Relaxed structures from a DFT study of these cases:
- bulk tetragonal (P4mm) KNbO3; stress-free
- bulk fcc Ir; stress-free
- a shorted capacitor of tetragonal (P4mm) KNbO3 (001) between Ir(001) electrodes; 17 cation planes thick, ending in KO, fcc Ir strained to fit the film, abrupt single-domain model

They can include metastable forms, forms that only their symmetry keeps from distorting, and reference structures, such as a clean host or a free molecule. Many lattices were held, and may come from another functional. Learned potentials proposed many of the starting structures, and made any amorphous part.

A periodic stack of film and electrode (10 Ir, 9 K, 8 Nb and 25 O atoms), relaxed in r2SCAN+rVV10 with its third lattice vector free:
52
Lattice="3.9696 0 0 0 3.9696 0 0 0 44.2823" pbc="T T T"
K 0 0 0.266
O 1.985 0 1.935
O 0 1.985 1.935
Nb 1.985 1.985 2.009
O 1.985 1.985 3.888
K 0 0 3.997
O 1.985 0 5.921
O 0 1.985 5.921
Nb 1.985 1.985 6.052
O 1.985 1.985 7.929
K 0 0 8.014
O 1.985 0 9.959
O 0 1.985 9.959
Nb 1.985 1.985 10.094
O 1.985 1.985 11.972
K 0 0 12.052
O 1.985 0 14.002
O 0 1.985 14.002
Nb 1.985 1.985 14.138
O 1.985 1.985 16.015
K 0 0 16.098
O 1.985 0 18.045
O 0 1.985 18.045
Nb 1.985 1.985 18.181
K 0 0 20.141
O 1.985 1.985 20.058
O 1.985 0 22.09
O 0 1.985 22.09
Nb 1.985 1.985 22.225
O 1.985 1.985 24.102
K 0 0 24.183
O 1.985 0 26.135
O 0 1.985 26.135
Nb 1.985 1.985 26.271
O 1.985 1.985 28.148
K 0 0 28.207
O 1.985 0 30.156
O 0 1.985 30.156
Nb 1.985 1.985 30.321
K 0 0 31.939
O 1.985 1.985 32.21
Ir 1.985 1.985 34.441
Ir 0 0 34.695
Ir 1.985 0 36.361
Ir 0 1.985 36.361
Ir 0 0 38.259
Ir 1.985 1.985 38.259
Ir 1.985 0 40.163
Ir 0 1.985 40.163
Ir 0 0 41.827
Ir 1.985 1.985 42.103
O 1.985 1.985 44.092
